Relaxed surfaces of K8LiMn3V4H24 (Pm-3m)

Miller indices refer to the conventional cell with roughly a = 7.8 Å. A slab's termination, or an adsorbate's site, needn't be the most stable one. Unless it was free, the lattice is the bulk crystal's, which may come from another functional.

A (100) slab (48 H, 16 K, 2 Li, 6 Mn and 8 V atoms, net moment 40 μB), relaxed in r2SCAN+rVV10 with the first 40 atoms held:
80
Lattice="7.8052 0 0 0 7.8052 0 0 0 29.2252" pbc="T T F"
Mn 0 0 11.683
H 1.956 0 11.683
V 3.903 0 11.683
H 5.85 0 11.683
H 0 1.956 11.683
H 3.903 1.958 11.683
V 0 3.903 11.683
H 1.958 3.903 11.683
V 3.903 3.903 11.683
H 5.847 3.903 11.683
H 0 5.85 11.683
H 3.903 5.847 11.683
H 0 0 13.476
H 3.903 0 13.63
K 1.945 1.945 13.64
K 5.86 1.945 13.64
H 0 3.903 13.63
H 3.903 3.903 13.627
K 1.945 5.86 13.64
K 5.86 5.86 13.64
Li 0 0 15.585
H 2.109 0 15.585
Mn 3.903 0 15.585
H 5.696 0 15.585
H 3.903 1.956 15.585
H 0 2.109 15.585
Mn 0 3.903 15.585
H 1.956 3.903 15.585
V 3.903 3.903 15.585
H 5.85 3.903 15.585
H 0 5.696 15.585
H 3.903 5.85 15.585
H 3.903 0 17.541
K 1.945 1.945 17.53
K 5.86 1.945 17.53
H 0 3.903 17.541
H 3.903 3.903 17.543
K 1.945 5.86 17.53
K 5.86 5.86 17.53
H 0 0 17.694
Li 0 0 7.745
H 2.168 0 7.739
H 5.637 0 7.739
H 0 2.168 7.739
H 0 5.637 7.739
H 3.903 1.889 7.789
H 1.889 3.903 7.789
H 5.916 3.903 7.789
H 3.903 5.916 7.789
Mn 3.903 0 7.871
Mn 0 3.903 7.871
V 3.903 3.903 7.898
K 1.923 1.923 9.703
K 5.882 1.923 9.703
K 1.923 5.882 9.703
K 5.882 5.882 9.703
H 0 0 9.845
H 3.903 0 9.761
H 0 3.903 9.761
H 3.903 3.903 9.755
Mn 0 0 19.517
H 1.974 0 19.529
V 3.903 0 19.504
H 5.831 0 19.529
H 0 1.974 19.529
H 3.903 1.955 19.493
V 0 3.903 19.504
H 1.955 3.903 19.493
V 3.903 3.903 19.478
H 5.85 3.903 19.493
H 0 5.831 19.529
H 3.903 5.85 19.493
H 0 0 21.378
H 3.903 0 21.405
K 1.961 1.961 21.445
K 5.844 1.961 21.445
H 0 3.903 21.405
H 3.903 3.903 21.368
K 1.961 5.844 21.445
K 5.844 5.844 21.445

A (210) slab (72 H, 24 K, 3 Li, 9 Mn and 12 V atoms, net moment 61.5 μB), relaxed in r2SCAN+rVV10 with the first 48 atoms held:
120
Lattice="7.8052 0 0 0 17.4529 0 0 0 27.7732" pbc="T T F"
K 1.945 0.881 12.142
K 5.86 0.881 12.142
H 3.903 5.24 12.137
H 0 5.377 12.069
K 1.945 9.602 12.131
K 5.86 9.602 12.131
H 0 13.966 12.137
H 3.903 13.968 12.137
Li 0 3.491 13.012
H 2.109 3.491 13.012
Mn 3.903 3.491 13.012
H 5.696 3.491 13.012
H 0 7.856 13.016
H 3.903 7.857 13.018
Mn 0 12.217 13.012
H 1.956 12.217 13.012
V 3.903 12.217 13.012
H 5.85 12.217 13.012
H 0 16.578 13.008
H 3.903 16.577 13.006
H 3.903 1.741 13.887
K 1.945 6.1 13.882
K 5.86 6.1 13.882
H 0 10.468 13.887
H 3.903 10.466 13.888
K 1.945 14.832 13.893
K 5.86 14.832 13.893
H 0 1.604 13.955
H 0 13.019 14.616
Mn 0 0 14.757
H 1.956 0 14.757
V 3.903 0 14.757
H 5.85 0 14.757
H 3.903 4.365 14.761
V 0 8.726 14.757
H 1.958 8.726 14.757
V 3.903 8.726 14.757
H 5.847 8.726 14.757
H 3.903 13.088 14.754
H 0 4.434 14.898
K 1.945 2.621 15.622
K 5.86 2.621 15.622
H 0 6.985 15.628
H 3.903 6.987 15.627
K 1.945 11.353 15.633
K 5.86 11.353 15.633
H 3.903 15.711 15.628
H 0 15.849 15.559
H 3.903 0.619 7.92
H 0 0.828 7.893
K 1.953 16.459 8.506
K 5.852 16.459 8.506
Mn 0 1.479 9.492
V 3.903 1.467 9.511
H 1.993 1.691 9.499
H 5.812 1.691 9.499
H 0 14.813 9.575
H 3.903 14.844 9.602
K 1.936 4.301 10.402
K 5.869 4.301 10.402
H 0 8.355 10.354
K 1.97 13.022 10.356
K 5.835 13.022 10.356
H 0 17.364 10.409
H 3.903 8.564 10.464
H 3.903 17.4 10.511
H 0 2.64 10.876
H 3.903 2.637 11.086
H 1.982 6.825 11.281
H 5.823 6.825 11.281
V 0 15.66 11.262
H 1.953 15.677 11.261
V 3.903 15.683 11.283
H 5.853 15.677 11.261
Mn 0 7.027 11.398
V 3.903 7.056 11.381
H 0 11.465 11.417
H 3.903 11.46 11.365
H 0 9.577 16.45
H 3.903 9.564 16.441
Li 0 13.755 16.433
Mn 3.903 13.827 16.415
H 3.903 0.942 16.479
H 0 1.048 16.538
V 3.903 5.233 16.516
Mn 0 5.211 16.56
H 1.978 5.23 16.572
H 5.827 5.23 16.572
H 2.121 14.012 16.644
H 5.684 14.012 16.644
H 0 3.357 17.331
H 3.903 3.47 17.335
H 3.903 12.139 17.291
K 1.911 7.848 17.373
K 5.894 7.848 17.373
H 0 12.085 17.449
K 1.975 16.522 17.498
K 5.83 16.522 17.498
V 3.903 10.449 18.067
Mn 0 10.462 18.13
H 1.949 1.765 18.228
V 3.903 1.761 18.226
H 5.856 1.765 18.228
H 1.957 10.442 18.185
H 5.848 10.442 18.185
V 0 1.734 18.299
H 0 6.045 18.283
H 3.903 6.123 18.27
H 0 0.035 18.691
H 3.903 0.115 18.796
H 3.903 8.818 19.009
H 0 8.962 19.067
K 1.981 4.339 19.32
K 5.824 4.339 19.32
H 0 2.862 19.63
H 3.903 2.723 19.683
Mn 3.903 7.233 19.814
Li 0 7.339 19.855
H 2.21 6.92 20.271
H 5.595 6.92 20.271

A (110) slab (48 H, 16 K, 2 Li, 6 Mn and 8 V atoms, net moment 40 μB), relaxed in r2SCAN+rVV10 with the first 32 atoms held:
80
Lattice="7.8052 0 0 0 11.0382 0 0 0 26.5997" pbc="T T F"
Li 0 0 11.924
H 2.109 0 11.924
Mn 3.903 0 11.924
H 5.696 0 11.924
K 1.945 2.751 11.924
K 5.86 2.751 11.924
V 0 5.519 11.924
H 1.958 5.519 11.924
V 3.903 5.519 11.924
H 5.847 5.519 11.924
K 1.945 8.287 11.924
K 5.86 8.287 11.924
H 3.903 1.383 13.307
H 0 4.142 13.301
H 3.903 4.144 13.299
H 0 6.896 13.301
H 3.903 6.894 13.299
H 3.903 9.655 13.307
H 0 1.491 13.415
H 0 9.547 13.415
K 1.945 0 14.675
K 5.86 0 14.675
Mn 0 2.76 14.683
H 1.956 2.76 14.683
V 3.903 2.76 14.683
H 5.85 2.76 14.683
K 1.945 5.519 14.692
K 5.86 5.519 14.692
Mn 0 8.279 14.683
H 1.956 8.279 14.683
V 3.903 8.279 14.683
H 5.85 8.279 14.683
H 0 3.729 7.831
H 0 7.402 7.818
H 3.903 3.979 7.87
H 3.903 7.091 7.899
H 3.903 9.638 8.068
K 1.942 5.556 8.479
K 5.863 5.556 8.479
K 1.971 11.015 9.034
K 5.834 11.015 9.034
H 1.977 2.673 9.243
H 5.828 2.673 9.243
V 3.903 8.27 9.168
Mn 0 2.889 9.296
V 3.903 2.938 9.29
Mn 0 8.163 9.33
H 2.032 8.298 9.396
H 5.773 8.298 9.396
H 0 1.424 10.291
H 0 9.654 10.294
H 3.903 1.389 10.464
H 3.903 6.847 10.501
H 3.903 9.631 10.526
H 3.903 4.143 10.646
H 0 4.194 10.561
H 0 6.845 10.572
H 3.903 1.374 15.965
H 0 1.325 16.095
H 0 4.033 16.134
H 3.903 4.096 16.125
H 3.903 6.935 16.116
H 0 7.007 16.143
H 3.903 9.601 16.128
H 0 9.686 16.087
Li 0 5.508 17.155
Mn 3.903 5.509 17.228
V 3.903 0.135 17.302
H 1.97 11.022 17.405
H 5.835 11.022 17.405
K 1.905 8.352 17.542
K 5.9 8.352 17.542
V 0 11.03 17.479
K 1.924 2.678 17.683
K 5.881 2.678 17.683
H 2.226 5.55 17.831
H 5.579 5.55 17.831
H 3.903 1.349 18.603
H 0 1.36 18.621
H 0 9.609 18.592

A (310) slab (120 H, 40 K, 5 Li, 15 Mn and 20 V atoms, net moment 101.3 μB), relaxed in r2SCAN+rVV10 with the first 120 atoms held:
200
Lattice="7.8052 0 0 0 24.6821 0 0 0 30.9823" pbc="T T F"
K 1.945 0.008 12.099
K 5.86 0.008 12.099
Mn 0 6.171 12.095
H 1.956 6.171 12.095
V 3.903 6.171 12.095
H 5.85 6.171 12.095
K 1.945 12.333 12.091
K 5.86 12.333 12.091
Mn 0 18.512 12.095
H 1.956 18.512 12.095
V 3.903 18.512 12.095
H 5.85 18.512 12.095
H 3.903 4.323 12.711
H 0 4.469 12.662
H 3.903 10.491 12.716
H 0 16.656 12.714
H 3.903 16.654 12.714
H 0 22.83 12.708
H 3.903 22.829 12.706
H 0 10.54 12.862
Li 0 2.468 13.329
H 2.109 2.468 13.329
Mn 3.903 2.468 13.329
H 5.696 2.468 13.329
K 1.945 8.643 13.322
K 5.86 8.643 13.322
V 0 14.809 13.329
H 1.958 14.809 13.329
V 3.903 14.809 13.329
H 5.847 14.809 13.329
K 1.945 20.976 13.337
K 5.86 20.976 13.337
H 0 19.079 13.797
H 3.903 0.613 13.948
H 0 12.962 13.945
H 3.903 12.964 13.944
H 3.903 19.127 13.942
H 0 0.467 13.996
H 0 6.789 13.951
H 3.903 6.79 13.953
K 1.945 4.929 14.56
K 5.86 4.929 14.56
Mn 0 11.107 14.564
H 1.956 11.107 14.564
V 3.903 11.107 14.564
H 5.85 11.107 14.564
K 1.945 17.285 14.567
K 5.86 17.285 14.567
Mn 0 23.448 14.564
H 1.956 23.448 14.564
V 3.903 23.448 14.564
H 5.85 23.448 14.564
H 0 21.747 15.131
H 3.903 3.087 15.185
H 3.903 9.25 15.183
H 0 9.252 15.182
H 0 15.425 15.177
H 3.903 15.424 15.175
H 3.903 21.601 15.179
H 0 3.135 15.33
K 1.945 1.238 15.79
K 5.86 1.238 15.79
V 0 7.405 15.798
H 1.958 7.405 15.798
V 3.903 7.405 15.798
H 5.847 7.405 15.798
K 1.945 13.571 15.805
K 5.86 13.571 15.805
Li 0 19.746 15.798
H 2.109 19.746 15.798
Mn 3.903 19.746 15.798
H 5.696 19.746 15.798
H 0 11.674 16.265
H 0 5.558 16.413
H 3.903 5.56 16.413
H 3.903 11.723 16.411
H 3.903 17.89 16.416
H 0 24.066 16.419
H 3.903 24.067 16.421
H 0 17.745 16.465
Mn 0 3.702 17.032
H 1.956 3.702 17.032
V 3.903 3.702 17.032
H 5.85 3.702 17.032
K 1.945 9.881 17.036
K 5.86 9.881 17.036
Mn 0 16.043 17.032
H 1.956 16.043 17.032
V 3.903 16.043 17.032
H 5.85 16.043 17.032
K 1.945 22.206 17.028
K 5.86 22.206 17.028
H 0 8.02 17.645
H 3.903 8.02 17.643
H 3.903 14.196 17.647
H 0 14.342 17.599
H 0 1.847 17.65
H 3.903 1.845 17.651
H 3.903 20.364 17.653
H 0 20.413 17.798
V 0 0 18.266
H 1.958 0 18.266
V 3.903 0 18.266
H 5.847 0 18.266
K 1.945 6.167 18.274
K 5.86 6.167 18.274
Li 0 12.341 18.266
H 2.109 12.341 18.266
Mn 3.903 12.341 18.266
H 5.696 12.341 18.266
K 1.945 18.515 18.258
K 5.86 18.515 18.258
H 0 4.269 18.733
H 3.903 4.318 18.879
H 0 10.34 18.933
H 3.903 10.486 18.884
H 0 16.662 18.887
H 3.903 16.662 18.889
H 0 22.835 18.882
H 3.903 22.837 18.881
H 3.903 0.366 7.884
H 0 0.567 7.883
K 1.954 23.373 8.244
K 5.851 23.373 8.244
H 0 21.576 9.05
H 3.903 21.594 9.088
Mn 0 0.982 9.563
V 3.903 0.968 9.588
H 1.995 1.179 9.601
H 5.81 1.179 9.601
K 1.963 19.731 9.618
K 5.842 19.731 9.618
H 0 23.978 10.244
H 0 17.922 10.349
H 3.903 17.906 10.297
H 3.903 23.994 10.349
V 0 22.175 10.849
K 1.939 3.637 10.856
K 5.866 3.637 10.856
K 1.96 16.022 10.861
K 5.845 16.022 10.861
H 1.954 22.19 10.853
V 3.903 22.189 10.877
H 5.851 22.19 10.853
H 0 1.927 11.105
H 0 7.618 11.234
H 3.903 1.891 11.317
H 3.903 7.784 11.379
H 0 20.359 11.449
H 0 14.22 11.537
H 3.903 14.222 11.55
H 3.903 20.353 11.479
Mn 0 8.627 19.421
V 3.903 8.648 19.394
K 1.907 2.528 19.476
K 5.898 2.528 19.476
H 1.94 8.612 19.503
H 5.865 8.612 19.503
Mn 0 20.968 19.547
V 3.903 20.992 19.52
K 1.979 14.779 19.628
K 5.826 14.779 19.628
H 1.975 20.978 19.577
H 5.83 20.978 19.577
H 3.903 0.675 20.049
H 0 18.991 20.01
H 0 0.653 20.066
H 0 6.987 20.097
H 3.903 19.136 20.082
H 3.903 6.642 20.212
Mn 3.903 4.94 20.629
Li 0 4.965 20.748
H 2.218 4.985 20.723
H 5.587 4.985 20.723
H 1.938 17.307 20.705
V 3.903 17.309 20.717
H 5.867 17.307 20.705
K 1.903 23.501 20.729
K 5.902 23.501 20.729
V 0 17.261 20.764
H 0 15.524 20.946
H 3.903 15.597 21.092
H 3.903 3.327 21.317
H 0 3.078 21.416
H 0 21.551 21.375
H 3.903 21.654 21.373
Mn 0 1.341 21.845
V 3.903 1.33 21.777
H 1.993 1.346 21.868
H 5.813 1.346 21.868
H 0 18.19 22.239
K 1.986 19.711 22.165
K 5.819 19.711 22.165
H 3.903 18.039 22.311
H 3.903 24.27 22.462
H 0 24.392 22.582
Mn 3.903 22.564 23.037
Li 0 22.662 23.104
H 2.213 22.193 23.447
H 5.592 22.193 23.447
